Relaxed structures from a DFT study of Zn on Al's site in YAl3N4 (Cm)

They can include metastable forms and reference structures, such as a clean host or a free molecule. Learned potentials proposed many of the starting structures, and made any amorphous part.

A periodic cell (Al26N36Y9Zn, charge -1), relaxed in r2SCAN:
72
Lattice="0 -9.8123 0 9.1326 0 5.0285 -8.6343 -4.9061 5.0669" pbc="T T T"
Y 0.013 -0.001 0.009
N 0.156 -8.157 1.323
N 0.151 -4.908 1.33
N 0.155 -1.657 1.324
Al 1.862 -8.149 2.078
Al 1.858 -4.906 2.07
Al 1.863 -1.662 2.077
Al -1.342 -8.17 2.42
Al -1.331 -4.907 2.444
Al -1.344 -1.641 2.421
N -1.32 -9.812 3.313
N 4.706 -8.18 3.421
N -1.22 -6.541 3.426
N 4.708 -4.906 3.428
N -1.22 -3.272 3.424
N 4.706 -1.631 3.421
N 1.365 -8.042 3.903
N 1.273 -4.905 3.934
N 1.364 -1.767 3.902
N -4.595 -9.811 3.985
N 7.188 -6.55 3.964
N -4.619 -6.537 3.966
N -4.619 -3.277 3.966
N 7.19 -3.261 3.965
Zn 0.434 -9.812 4.448
Al 0.409 -6.533 4.443
Al 0.409 -3.279 4.442
Al -5.493 -11.443 4.487
Al -5.495 -8.182 4.487
Al 6.309 -8.179 4.461
Al -5.513 -4.907 4.483
Al 6.314 -4.906 4.465
Al 6.31 -1.632 4.46
Y 3.207 -11.438 5.048
Y -2.634 -9.815 5.043
Y 3.207 -8.19 5.048
Y 3.189 -4.909 5.022
Y -2.693 -6.543 5.053
Y -2.693 -3.271 5.051
N -2.555 -11.454 6.404
N 3.367 -9.816 6.42
N -2.556 -8.173 6.404
N 3.359 -6.533 6.38
N -2.562 -4.906 6.399
N 3.357 -3.285 6.379
N -5.796 -11.436 6.502
N -5.795 -8.189 6.503
N 6.01 -8.161 6.474
N 0.106 -6.541 6.524
N -5.817 -4.905 6.513
N 6.029 -4.905 6.497
N 0.106 -3.271 6.524
N 6.01 -1.651 6.472
N 0.095 -9.812 6.708
Al 5.087 -9.813 7.14
Al 5.062 -6.537 7.119
Al -0.858 -4.906 7.147
Al 5.06 -3.275 7.118
Al -0.858 -11.439 7.168
Al -0.859 -8.186 7.168
Al -4.043 -11.446 7.503
Al 1.878 -9.814 7.52
Al -4.043 -8.178 7.504
Al 1.886 -6.542 7.497
Al -4.053 -4.906 7.502
Al 1.885 -3.272 7.497
N 2.035 -11.462 8.497
N 2.032 -8.166 8.496
N 2.006 -4.907 8.485
N -1.424 -4.905 9.018
Y 0.505 -11.442 10.07
Y 0.506 -8.184 10.072

A periodic cell (Al26N36Y9Zn, charge +1), relaxed in r2SCAN:
72
Lattice="0 -9.8123 0 9.1326 0 5.0285 -8.6343 -4.9061 5.0669" pbc="T T T"
N 0.117 -1.768 1.231
N 0.123 -4.976 1.303
N 0.122 -8.237 1.37
Al 1.805 -1.638 1.957
Al 1.862 -8.148 2.1
Al 1.829 -4.893 2.07
Al -1.402 -7.916 2.246
Al -1.378 -4.973 2.392
Al -1.292 -1.914 2.4
N 4.727 -8.134 3.371
N 4.705 -4.901 3.43
N -1.29 -3.474 3.445
N -1.207 -6.566 3.453
N 4.621 -1.63 3.473
N -0.511 -10.705 3.83
N 0.884 -11.359 3.863
N 1.439 -7.941 3.945
N 1.282 -4.828 3.948
N -4.485 -9.799 3.987
N 7.174 -9.808 3.957
N -4.614 -6.499 3.994
N -4.631 -3.265 3.961
N 7.132 -3.226 3.977
Al 6.329 -8.158 4.388
Al -5.447 -11.413 4.497
Al -5.438 -8.169 4.509
Al 0.431 -6.461 4.48
Al -5.524 -4.879 4.486
Al 6.299 -4.905 4.466
Al 0.269 -3.334 4.503
Al 6.255 -1.618 4.501
Y 2.932 -11.419 4.936
Y -2.382 -9.837 4.893
Zn 0.553 -9.398 4.89
Y 3.216 -4.885 5.031
Y 9.104 -0.058 5.013
Y -2.733 -13.051 5.083
Y 3.32 -8.139 5.055
Y -2.7 -6.523 5.076
N 3.367 -9.87 6.337
N -2.574 -8.236 6.343
N 3.354 -3.186 6.318
N -2.565 -11.336 6.367
N 3.354 -6.503 6.398
N -2.584 -4.893 6.422
N 0.082 -13.048 6.525
N -5.828 -11.426 6.494
N -5.822 -8.168 6.538
N 6 -8.167 6.509
N 0.086 -6.515 6.533
N -5.854 -4.898 6.527
N 5.994 -4.911 6.481
N 6.089 -1.626 6.578
N 0.115 -9.742 6.831
Al 5.051 -9.854 7.129
Al 5.041 -3.247 7.125
Al -0.873 -11.399 7.171
Al -0.924 -8.135 7.205
Al 5.021 -6.488 7.162
Al -0.88 -4.889 7.161
Al -4.06 -11.386 7.463
Al 1.942 -9.787 7.545
Al -4.043 -8.193 7.497
Al 1.89 -6.521 7.509
Al -4.074 -4.903 7.519
Al 1.917 -3.238 7.492
N 2.096 -11.422 8.486
N 2.116 -8.152 8.49
N 1.993 -4.867 8.485
N -1.406 -11.439 9.04
Y 0.585 -11.507 10.034
Y 0.505 -8.29 9.967

A periodic cell (Al26N36Y9Zn, charge +3), relaxed in r2SCAN:
72
Lattice="0 -9.8123 0 9.1326 0 5.0285 -8.6343 -4.9061 5.0669" pbc="T T T"
Y -0.028 -9.791 0.106
N 0.173 -8.059 1.283
N 0.149 -4.775 1.303
N 0.371 -1.584 1.613
Al 2.169 -1.574 1.661
Al 1.918 -8.031 1.988
Al 1.851 -4.816 2.061
Al -1.406 -8.024 2.311
Al -1.338 -4.824 2.424
Al -1.319 -1.647 2.478
N -1.466 -9.707 3.163
N 4.702 -8.188 3.423
N -1.194 -6.453 3.385
N 4.728 -4.935 3.406
N -1.214 -3.218 3.543
N 4.576 -1.684 3.478
Zn 0.355 -9.461 3.847
N 1.444 -7.89 3.806
N -4.717 -9.825 3.866
N -4.653 -3.285 3.886
N -4.588 -6.512 3.952
N 1.292 -4.762 3.962
N 7.166 -0.068 4.017
Al 0.422 -6.452 4.396
Al -5.512 -4.897 4.398
Al 6.319 -4.929 4.447
Al -5.489 -11.539 4.547
Al 6.29 -8.195 4.474
Al -5.435 -8.118 4.491
Al 6.229 -1.662 4.516
Al 0.223 -3.423 4.739
Y 2.885 -11.428 4.961
Y -2.71 -9.893 4.988
Y -2.658 -6.607 5.017
Y 3.24 -4.9 5.023
N 0.536 -10.996 5.14
Y 3.223 -8.195 5.059
Y -8.603 -8.033 5.074
Y -2.814 -3.412 5.054
N -0.022 -10.508 6.174
N -2.607 -11.556 6.346
N 3.559 -9.935 6.278
N 3.303 -3.202 6.314
N -2.548 -8.271 6.367
N 6.004 -8.102 6.42
N 3.343 -6.532 6.394
N -2.546 -5.032 6.44
N -5.707 -4.809 6.445
N -5.779 -11.362 6.476
N -5.705 -8.161 6.454
N 0.115 -6.603 6.525
N 6.017 -4.875 6.465
N 6.13 -1.701 6.479
N 0.059 -3.482 6.661
Al 5.285 -9.831 7.025
Al 5.059 -6.501 7.092
Al 5.04 -3.238 7.054
Al -1.014 -11.806 7.222
Al -0.992 -7.971 7.224
Al -0.884 -5.026 7.24
Al -4.054 -11.46 7.508
Al -4.01 -8.218 7.524
Al 1.884 -6.572 7.504
Al 1.891 -3.325 7.535
Al -4.009 -4.923 7.552
Al 2.689 -9.857 7.861
N 2.085 -11.49 8.489
N 2.076 -8.213 8.514
N 1.957 -4.959 8.542
N -1.444 -11.494 9.011
N -1.43 -8.175 9.025
Y 0.526 -11.329 10.013

A periodic cell (Al26N36Y9Zn, charge +3, atomic moments summing to 1.4 μB), relaxed in r2SCAN:
72
Lattice="0 -9.8123 0 9.1326 0 5.0285 -8.6343 -4.9061 5.0669" pbc="T T T"
Y 0.048 -3.122 0.03
Y -0.041 -9.794 0.12
N 0.167 -8.06 1.291
N 0.141 -4.791 1.297
N 0.369 -1.571 1.65
Al 2.172 -1.572 1.695
Al 1.914 -8.039 2.002
Al 1.842 -4.831 2.063
Al -1.427 -8.006 2.293
Al -1.353 -4.844 2.415
Al -1.353 -1.678 2.464
N -1.558 -9.719 3.09
N 4.69 -8.18 3.433
N -1.201 -6.466 3.393
N 4.726 -4.926 3.412
N -1.24 -3.249 3.514
N 4.583 -1.674 3.471
Zn 0.302 -9.541 3.701
N 1.412 -7.969 3.824
N -4.685 -9.816 3.915
N -4.651 -3.289 3.902
N -4.596 -6.504 3.955
N 1.28 -4.787 3.954
N 7.204 -3.232 3.998
N 7.163 -0.04 4.018
Al 0.417 -6.485 4.396
Al -5.519 -4.891 4.413
Al 6.287 -8.166 4.464
Al -5.426 -8.117 4.511
Al 6.318 -4.911 4.45
Al 6.223 -1.636 4.533
Al -5.467 -11.531 4.57
Al 0.221 -3.411 4.682
Y 2.968 -11.417 5.038
N 0.629 -11.157 4.957
Y -2.644 -9.903 5.018
Y -2.669 -6.612 5.017
Y 3.228 -4.898 5.021
Y 3.218 -8.199 5.078
Y -2.813 -3.426 5.054
N 0.031 -10.595 5.961
N -2.649 -11.573 6.348
N 3.618 -9.899 6.326
N 3.312 -3.231 6.342
N -2.534 -8.265 6.391
N 6.006 -8.062 6.405
N 3.329 -6.524 6.396
N -2.541 -5.042 6.447
N -5.795 -11.365 6.5
N -5.712 -8.161 6.469
N 0.118 -6.58 6.546
N 6.013 -4.879 6.462
N -5.71 -4.807 6.453
N 6.112 -1.712 6.473
N 0.058 -3.446 6.64
Al 5.351 -9.807 7.077
Al 5.048 -6.492 7.089
Al 5.043 -3.25 7.069
Al -1.032 -11.764 7.178
Al -0.878 -4.984 7.24
Al -1.044 -7.845 7.291
Al -4.074 -11.458 7.514
Al -4.019 -8.214 7.53
Al 1.885 -6.565 7.522
Al 1.892 -3.316 7.547
Al -4.008 -4.915 7.557
Al 2.716 -9.847 7.884
N 2.113 -11.484 8.501
N 2.083 -8.208 8.533
N 1.946 -4.95 8.557
N -1.433 -11.46 8.977
Y 0.535 -11.338 9.998

A periodic cell (Al26N36Y9Zn, atomic moments summing to 0.8 μB), relaxed in r2SCAN:
72
Lattice="0 -9.8123 0 9.1326 0 5.0285 -8.6343 -4.9061 5.0669" pbc="T T T"
N 0.151 -8.167 1.339
N 0.134 -4.909 1.332
N 0.149 -1.654 1.331
Al 1.869 -8.152 2.085
Al 1.842 -4.906 2.075
Al 1.865 -1.661 2.078
Al -1.364 -8.129 2.39
Al -1.35 -4.908 2.441
Al -1.361 -1.688 2.391
N -1.246 -9.815 3.257
N 4.71 -8.173 3.409
N -1.23 -6.543 3.431
N 4.712 -4.907 3.421
N -1.233 -3.276 3.432
N 4.707 -1.638 3.415
N 1.36 -8.048 3.912
N 1.269 -4.905 3.94
N 1.346 -1.761 3.905
N -4.536 -9.811 3.999
N -4.617 -6.535 3.969
N 7.203 -6.55 3.971
N -4.619 -3.275 3.968
N 7.199 -3.261 3.972
Al -5.48 -11.434 4.483
Zn 0.48 -9.809 4.478
Al -5.48 -8.189 4.484
Al 6.317 -8.178 4.455
Al 0.405 -6.531 4.452
Al -5.512 -4.906 4.479
Al 6.32 -4.907 4.469
Al 0.399 -3.287 4.452
Al 6.314 -1.633 4.458
Y 3.208 -11.441 5.046
Y -2.543 -9.81 5.041
Y 3.196 -4.91 5.021
Y -2.703 -13.082 5.065
Y 3.225 -8.183 5.051
Y -2.7 -6.539 5.065
Y -8.611 -4.908 5.072
N -2.565 -11.424 6.403
N 3.357 -9.816 6.414
N -2.567 -8.196 6.404
N 3.35 -6.531 6.38
N -2.566 -4.906 6.404
N 3.349 -3.281 6.375
N -5.811 -11.433 6.5
N -5.81 -8.191 6.503
N 6 -8.165 6.479
N 0.094 -6.545 6.526
N -5.827 -4.908 6.515
N 6.017 -4.905 6.496
N 0.095 -3.267 6.526
N 6.007 -1.648 6.481
N 0.077 -9.811 6.689
Al 5.068 -9.814 7.135
Al 5.051 -6.53 7.124
Al 5.05 -3.277 7.121
Al -0.86 -11.445 7.179
Al -0.861 -8.178 7.18
Al -0.859 -4.906 7.152
Al -4.061 -11.439 7.496
Al 1.869 -9.813 7.512
Al -4.06 -8.185 7.5
Al 1.879 -6.545 7.494
Al -4.059 -4.907 7.501
Al 1.881 -3.269 7.495
N 2.038 -11.451 8.491
N 2.041 -8.175 8.489
N 2.002 -4.907 8.48
N -1.418 -4.905 9.024
Y 0.524 -11.45 10.073
Y 0.522 -8.184 10.067

A periodic cell (Al26N36Y9Zn, charge +2, atomic moments summing to 0.7 μB), relaxed in r2SCAN:
72
Lattice="0 -9.8123 0 9.1326 0 5.0285 -8.6343 -4.9061 5.0669" pbc="T T T"
N 0.143 -1.789 1.244
N 0.111 -4.977 1.309
N 0.094 -8.254 1.407
Al 1.863 -1.67 1.88
Al 1.854 -8.157 2.112
Al 1.825 -4.902 2.066
Al -1.443 -7.828 2.207
Al -1.385 -4.949 2.406
Al -1.297 -1.959 2.359
N 4.732 -8.132 3.355
N 4.717 -4.916 3.423
N -1.217 -6.543 3.466
N -1.292 -3.441 3.483
N 4.618 -1.642 3.471
N -0.384 -10.691 3.749
N 0.858 -11.321 3.915
N 1.283 -4.834 3.947
N -4.477 -9.801 3.983
N 7.171 -9.811 3.961
N 1.441 -7.944 3.957
N -4.625 -6.494 3.994
N -4.652 -3.267 3.951
N 7.131 -3.224 3.977
Al 6.33 -8.159 4.378
Al -5.454 -11.412 4.491
Al -5.434 -8.175 4.492
Al 0.427 -6.465 4.488
Al -5.539 -4.88 4.471
Al 6.304 -4.908 4.469
Al 0.26 -3.389 4.538
Al 6.252 -1.62 4.495
Y 2.943 -11.414 4.94
Y -2.399 -9.811 4.894
Y -8.532 -11.522 5.015
Zn 0.589 -9.35 4.964
Y 3.226 -4.873 5.022
Y 9.09 -0.064 5.026
Y -2.781 -13.085 5.1
Y 3.345 -8.123 5.057
Y -2.716 -6.529 5.082
N -2.547 -11.331 6.332
N 3.37 -9.862 6.331
N -2.575 -8.248 6.341
N 3.348 -3.178 6.314
N 3.346 -6.483 6.397
N -2.582 -4.909 6.433
N -5.837 -11.436 6.49
N -5.807 -8.19 6.523
N 5.981 -8.15 6.503
N 0.08 -6.523 6.531
N -5.858 -4.907 6.534
N 5.996 -4.897 6.49
N 0.085 -3.241 6.524
N 6.099 -1.621 6.584
N 0.109 -9.748 6.836
Al 5.051 -9.847 7.123
Al 5.03 -3.242 7.122
Al -0.87 -11.405 7.183
Al -0.928 -8.136 7.21
Al 5.006 -6.468 7.166
Al -0.878 -4.901 7.168
Al -4.054 -11.389 7.45
Al 1.95 -9.786 7.544
Al -4.038 -8.209 7.501
Al 1.881 -6.518 7.504
Al -4.07 -4.91 7.528
Al 1.915 -3.237 7.495
N 2.091 -11.416 8.482
N 2.117 -8.151 8.484
N 1.972 -4.864 8.49
N -1.394 -11.443 9.043
Y 0.506 -8.307 9.952

A periodic cell (Al26N36Y9Zn, charge -1), relaxed in r2SCAN:
72
Lattice="0 -9.8123 0 9.1326 0 5.0285 -8.6343 -4.9061 5.0669" pbc="T T T"
N 0.11 -8.143 1.345
N 0.109 -1.676 1.346
N 0.144 -4.91 1.361
Al 1.828 -8.182 2.063
Al 1.855 -4.908 2.087
Al 1.828 -1.635 2.062
Al -1.351 -8.167 2.461
Al -1.339 -4.909 2.468
Al -1.352 -1.65 2.462
N -1.206 -9.814 3.433
N 4.729 -4.906 3.419
N 4.744 -8.066 3.496
N -1.223 -6.54 3.462
N -1.222 -3.277 3.461
N 4.744 -1.754 3.498
N 1.28 -8.177 3.936
N 1.28 -1.637 3.935
N -4.634 -9.812 3.971
N -4.646 -6.536 3.962
N 1.295 -4.907 3.96
N -4.647 -3.279 3.965
Al 6.34 -4.909 4.444
Al -5.516 -11.452 4.478
Al 0.405 -9.814 4.455
Al -5.519 -8.174 4.476
Al 6.348 -8.173 4.459
Al 0.4 -6.544 4.474
Al -5.554 -4.908 4.467
Al 0.399 -3.271 4.473
Al 6.35 -1.641 4.459
Y -2.698 -9.818 5.042
Y 3.216 -8.187 5.015
Y 3.234 -4.909 5.034
Y 3.211 -1.63 5.018
Y -8.615 -11.436 5.059
Y -8.615 -8.195 5.06
Y -2.729 -6.523 5.087
Y -8.571 -4.91 5.1
Y -2.726 -3.292 5.085
N -2.547 -11.436 6.397
N 3.373 -9.814 6.383
N -2.548 -8.193 6.394
N 3.365 -6.548 6.372
N -6.01 -4.908 6.403
N -2.457 -4.91 6.376
N 3.367 -3.271 6.373
N -5.818 -11.449 6.518
N 0.122 -9.812 6.502
N -5.818 -8.181 6.516
N 6.032 -8.177 6.522
N 0.133 -6.56 6.509
N 6.028 -4.908 6.496
N 0.135 -3.256 6.508
N 6.03 -1.641 6.521
Al -0.842 -11.447 7.133
Al 5.069 -9.815 7.127
Al -0.846 -8.179 7.134
Al 5.061 -6.547 7.127
Al 5.061 -3.271 7.129
Al -0.813 -4.907 7.159
Al -4.027 -11.438 7.517
Al 1.892 -9.815 7.484
Al -4.028 -8.189 7.513
Al 1.884 -6.548 7.476
Zn -4.087 -4.912 7.522
Al 1.885 -3.266 7.477
N 1.983 -4.907 8.436
N 2.012 -11.448 8.475
N 2.01 -8.181 8.471
N -1.389 -11.435 9.005
N -1.393 -8.192 9.007
N -1.377 -4.906 9.039

A periodic cell (Al26N36Y9Zn, charge +1), relaxed in r2SCAN:
72
Lattice="0 -9.8123 0 9.1326 0 5.0285 -8.6343 -4.9061 5.0669" pbc="T T T"
Y 0.096 -9.814 0.143
N 0.124 -8.117 1.396
N 0.132 -4.908 1.418
N 0.127 -1.698 1.395
Al 1.836 -8.098 2.102
Al 1.854 -4.907 2.119
Al 1.837 -1.714 2.101
Al -1.35 -8.142 2.52
Al -1.367 -4.906 2.519
Al -1.349 -1.67 2.519
Zn 4.879 -9.812 2.838
N -1.187 -9.812 3.435
N 4.768 -4.909 3.407
N 4.834 -8.02 3.539
N 4.835 -1.793 3.532
N -1.323 -6.518 3.578
N -1.323 -3.291 3.574
N -4.625 -6.592 3.877
N -4.625 -3.217 3.873
N -4.578 -9.811 3.958
N 1.287 -8.155 3.957
N 1.278 -4.904 3.986
N 1.288 -1.654 3.955
Al -5.478 -11.421 4.447
Al -5.479 -8.202 4.447
Al -5.454 -4.904 4.367
Al 6.376 -4.906 4.449
Al 0.416 -9.811 4.456
Al 6.427 -8.113 4.503
Al 0.37 -6.537 4.49
Al 0.37 -3.274 4.489
Al 6.427 -1.699 4.501
Y -2.658 -9.818 5.044
Y 3.246 -8.179 5.009
Y 3.251 -4.91 5.019
Y 3.247 -1.638 5.005
Y -8.579 -11.415 5.081
Y -8.578 -8.213 5.081
Y -2.872 -6.394 5.243
Y -2.871 -3.428 5.241
N -4.475 -4.891 6.087
N 3.41 -3.264 6.35
N -2.55 -11.513 6.358
N 3.4 -9.816 6.367
N -2.551 -8.123 6.357
N 3.411 -6.552 6.351
N -6.003 -4.905 6.368
N -5.793 -11.439 6.527
N 0.116 -9.813 6.487
N -5.791 -8.187 6.527
N 6.092 -8.182 6.494
N 0.154 -6.563 6.509
N 6.059 -4.905 6.476
N 0.156 -3.25 6.509
N 6.093 -1.629 6.492
Al -0.829 -11.448 7.126
Al 5.109 -9.812 7.111
Al -0.83 -8.18 7.125
Al 5.124 -6.564 7.087
Al 5.125 -3.246 7.085
Al -0.13 -4.906 7.417
Al -4.013 -11.424 7.513
Al 1.906 -9.814 7.464
Al -4.014 -8.208 7.512
Al 1.973 -6.624 7.467
Al 1.973 -3.188 7.468
N 1.829 -4.906 8.338
N 2.035 -11.421 8.476
N 2.035 -8.205 8.474
N -1.329 -4.906 8.928
N -1.335 -11.415 8.99
N -1.335 -8.209 8.989

A periodic cell (Al26N36Y9Zn, charge +3, atomic moments summing to 1.4 μB), relaxed in r2SCAN:
72
Lattice="0 -9.8123 0 9.1326 0 5.0285 -8.6343 -4.9061 5.0669" pbc="T T T"
Y 0.024 -9.814 0.151
N 0.121 -8.111 1.392
N 0.13 -4.909 1.431
N 0.122 -1.706 1.39
Al 1.85 -4.907 2.125
Al 1.767 -7.99 2.159
Al 1.77 -1.819 2.156
Al -1.354 -8.14 2.526
Al -1.37 -4.908 2.52
Al -1.352 -1.681 2.523
Zn 5.031 -9.812 2.964
N -1.167 -9.817 3.413
N 4.771 -4.908 3.402
N 4.854 -8.021 3.486
N 4.857 -1.793 3.48
N -1.326 -6.527 3.599
N -1.327 -3.291 3.6
N -4.575 -9.808 3.942
N -4.598 -6.548 3.922
N -4.596 -3.253 3.918
N 1.295 -8.141 3.979
N 1.285 -4.903 3.994
N 1.297 -1.666 3.978
Al -5.518 -4.902 4.11
Al -5.473 -11.42 4.446
Al -5.473 -8.198 4.447
Al 6.379 -4.905 4.447
Al 0.427 -9.812 4.461
Al 6.438 -8.071 4.504
Al 0.375 -6.523 4.507
Al 0.374 -3.284 4.507
Al 6.44 -1.74 4.501
Y -2.647 -9.816 5.009
Y 3.274 -8.162 5.008
Y 3.264 -4.908 5.027
Y 3.276 -1.652 5.004
Y -8.569 -11.403 5.066
Y -8.569 -8.227 5.067
Y -2.799 -6.401 5.259
Y -2.803 -3.416 5.255
N -4.682 -4.903 6.196
N -2.551 -11.503 6.34
N 3.407 -9.815 6.341
N -2.551 -8.13 6.34
N 3.413 -6.543 6.39
N -5.975 -4.911 6.383
N 3.415 -3.272 6.385
N -5.802 -11.439 6.536
N 0.122 -9.812 6.476
N -5.802 -8.186 6.536
N 6.098 -8.174 6.481
N 0.134 -6.559 6.507
N 6.064 -4.907 6.481
N 0.138 -3.25 6.508
N 6.097 -1.637 6.481
Al -0.827 -11.425 7.121
Al 5.11 -9.812 7.095
Al -0.826 -8.2 7.121
Al 5.144 -6.557 7.093
Al 5.145 -3.254 7.09
Al 1.935 -12.972 7.445
Al 1.933 -6.656 7.447
Al -0.155 -4.904 7.396
Al -4.023 -11.403 7.492
Al 1.92 -9.816 7.453
Al -4.024 -8.227 7.491
N 1.8 -4.907 8.344
N 2.049 -11.42 8.469
N 2.049 -8.21 8.468
N -1.366 -4.905 8.898
N -1.331 -11.403 8.98
N -1.33 -8.219 8.979

A periodic cell (Al26N36Y9Zn, atomic moments summing to 0.9 μB), relaxed in r2SCAN:
72
Lattice="0 -9.8123 0 9.1326 0 5.0285 -8.6343 -4.9061 5.0669" pbc="T T T"
Y 0.077 -0.006 0.045
N 0.096 -8.142 1.352
N 0.129 -4.908 1.369
N 0.095 -1.674 1.357
Al 1.815 -8.178 2.073
Al 1.843 -4.907 2.098
Al 1.816 -1.644 2.075
Al -1.371 -8.166 2.454
Al -1.358 -4.914 2.468
Al -1.373 -1.649 2.461
N -1.202 -9.812 3.422
N 4.766 -8.081 3.445
N 4.727 -4.915 3.415
N -1.23 -6.547 3.464
N -1.236 -3.277 3.459
N 4.739 -1.758 3.492
N -4.625 -9.815 3.978
N 1.305 -8.179 3.954
N -4.638 -6.538 3.971
N 1.291 -4.907 3.971
N -4.631 -3.281 3.98
N 1.287 -1.64 3.95
Al -5.512 -11.453 4.479
Al 0.412 -9.813 4.458
Al -5.516 -8.179 4.482
Al 6.364 -8.177 4.461
Al 0.404 -6.55 4.478
Al -5.552 -4.908 4.466
Al 6.34 -4.911 4.454
Al 0.397 -3.272 4.477
Al 6.346 -1.65 4.47
Y -2.68 -9.81 5.042
Y 3.263 -8.19 5.012
Y 3.239 -4.905 5.037
Y 3.228 -1.641 5.03
Y -2.706 -13.101 5.098
Y -8.601 -11.433 5.065
Y -8.605 -8.192 5.065
Y -2.72 -6.515 5.094
N -2.562 -11.433 6.399
N 3.353 -9.808 6.385
N -2.564 -8.182 6.396
N 3.351 -6.556 6.368
N -6.029 -4.91 6.407
N -2.476 -4.908 6.422
N 3.353 -3.274 6.386
N -5.836 -11.45 6.519
N 0.102 -9.815 6.503
N -5.833 -8.182 6.521
N 6.008 -8.178 6.513
N 0.111 -6.563 6.512
N 6.013 -4.911 6.5
N 0.107 -3.259 6.514
N 6.01 -1.641 6.523
Al -0.851 -11.443 7.145
Al 5.058 -9.815 7.136
Al -0.857 -8.184 7.145
Al 5.051 -6.545 7.132
Al 5.054 -3.274 7.14
Al -0.804 -4.916 7.187
Al -4.053 -11.424 7.495
Al 1.869 -9.812 7.48
Al -4.047 -8.197 7.509
Al 1.87 -6.557 7.469
Zn -4.145 -4.936 7.503
Al 1.866 -3.27 7.477
N 1.98 -4.915 8.432
N 2.013 -11.448 8.464
N 2.011 -8.184 8.468
N -1.389 -11.438 9.013
N -1.392 -8.196 9.016
N -1.377 -4.915 9.054

A periodic cell (Al26N36Y9Zn, charge +2, atomic moments summing to 0.7 μB), relaxed in r2SCAN:
72
Lattice="0 -9.8123 0 9.1326 0 5.0285 -8.6343 -4.9061 5.0669" pbc="T T T"
Y 0.018 -9.816 0.124
N 0.141 -8.133 1.39
N 0.139 -4.907 1.418
N 0.139 -1.683 1.39
Al 1.811 -8.049 2.139
Al 1.856 -4.906 2.126
Al 1.811 -1.761 2.137
Al -1.345 -8.15 2.516
Al -1.363 -4.907 2.506
Al -1.344 -1.666 2.52
Zn 4.983 -9.815 2.878
N -1.183 -9.812 3.434
N 4.777 -4.906 3.4
N 4.824 -8.014 3.52
N 4.823 -1.801 3.528
N -1.31 -6.526 3.572
N -1.314 -3.293 3.575
N -4.619 -6.572 3.907
N -4.622 -3.238 3.907
N -4.576 -9.811 3.958
N 1.288 -8.155 3.97
N 1.293 -4.906 3.993
N 1.283 -1.659 3.967
Al -5.511 -4.907 4.284
Al -5.478 -11.42 4.45
Al -5.478 -8.202 4.45
Al 6.384 -4.905 4.444
Al 0.414 -9.813 4.466
Al 6.412 -8.089 4.5
Al 0.382 -6.532 4.497
Al 0.378 -3.283 4.498
Al 6.413 -1.723 4.505
Y -2.655 -9.813 5.037
Y 3.252 -8.184 5.022
Y 3.268 -4.908 5.026
Y 3.245 -1.634 5.022
Y -8.577 -11.414 5.08
Y -8.573 -8.211 5.079
Y -2.823 -6.388 5.211
Y -2.829 -3.422 5.214
N -4.545 -4.907 6.143
N -2.55 -11.521 6.344
N -2.551 -8.101 6.344
N -5.94 -4.914 6.331
N 3.403 -9.816 6.373
N 3.412 -6.547 6.369
N 3.412 -3.269 6.371
N -5.796 -11.441 6.53
N 0.11 -9.812 6.485
N -5.796 -8.184 6.53
N 6.096 -8.177 6.488
N 0.149 -6.563 6.501
N 6.062 -4.906 6.479
N 0.149 -3.249 6.505
N 6.098 -1.638 6.493
Al -0.829 -11.443 7.123
Al 5.112 -9.814 7.11
Al -0.83 -8.179 7.124
Al 5.128 -6.559 7.096
Al 5.128 -3.253 7.098
Al -0.153 -4.906 7.387
Al 1.955 -12.993 7.464
Al -4.014 -11.413 7.503
Al 1.906 -9.812 7.468
Al -4.015 -8.21 7.504
Al 1.956 -6.63 7.462
N 1.814 -4.906 8.351
N 2.034 -11.421 8.479
N 2.036 -8.203 8.476
N -1.381 -4.906 8.878
N -1.333 -11.416 8.985
N -1.332 -8.207 8.986

A periodic cell (Al26N36Y9Zn, charge -1), relaxed in r2SCAN:
72
Lattice="0 -9.8123 0 9.1326 0 5.0285 -8.6343 -4.9061 5.0669" pbc="T T T"
N 0.138 -8.197 1.315
N 0.161 -4.907 1.336
N 0.14 -1.618 1.315
Al 1.841 -8.19 2.066
Al 1.862 -4.906 2.085
Al 1.843 -1.62 2.066
Al -1.33 -8.184 2.446
Al -1.329 -1.637 2.444
Al -1.317 -4.911 2.452
N -1.211 -9.817 3.441
N 4.687 -8.17 3.45
N -1.185 -6.544 3.423
N 4.711 -4.91 3.429
N -1.185 -3.276 3.422
N 4.686 -1.65 3.453
N 1.288 -8.189 3.919
N 1.303 -4.903 3.949
N 1.288 -1.618 3.918
N -4.627 -9.812 3.979
N -4.614 -6.545 3.982
N -4.611 -3.265 3.982
N 7.126 -9.811 4.063
Al -5.507 -11.452 4.489
Al 0.402 -9.81 4.459
Al -5.507 -8.172 4.49
Al 6.302 -8.176 4.481
Al 0.417 -6.554 4.468
Al -5.497 -4.904 4.497
Al 6.327 -4.905 4.455
Al 0.418 -3.254 4.467
Al 6.303 -1.634 4.482
Y 3.228 -4.908 5.048
Y 3.188 -11.454 5.051
Y -2.697 -9.814 5.062
Y 3.19 -8.176 5.051
Y -2.672 -6.549 5.057
Y -2.668 -3.27 5.061
N 0.186 -12.965 6.448
N -2.564 -11.445 6.418
N 3.365 -9.814 6.395
N -2.564 -8.184 6.418
N 0.187 -6.657 6.449
N 3.382 -6.542 6.394
N -2.696 -4.91 6.362
N 3.384 -3.275 6.395
N -5.818 -11.451 6.524
N 0.115 -9.812 6.514
N -5.817 -8.173 6.524
N 6.022 -8.167 6.532
N -5.838 -4.904 6.526
N 6.041 -4.907 6.505
N 6.024 -1.645 6.531
Al -0.841 -11.448 7.13
Al 5.07 -9.812 7.137
Al -0.84 -8.175 7.129
Al 5.075 -6.542 7.144
Zn -0.852 -4.91 7.131
Al 5.077 -3.271 7.143
Al -4.05 -11.457 7.517
Al 1.882 -9.816 7.504
Al -4.049 -8.174 7.518
Al 1.877 -6.549 7.481
Al -4.081 -4.911 7.527
Al 1.875 -3.271 7.478
N 2.018 -11.453 8.488
N 2.018 -8.181 8.489
N 2.038 -4.909 8.466
N -1.426 -11.449 9.012
N -1.426 -8.173 9.011
Y 0.478 -4.908 10.027
Y 0.51 -11.45 10.086
Y 0.508 -8.175 10.085
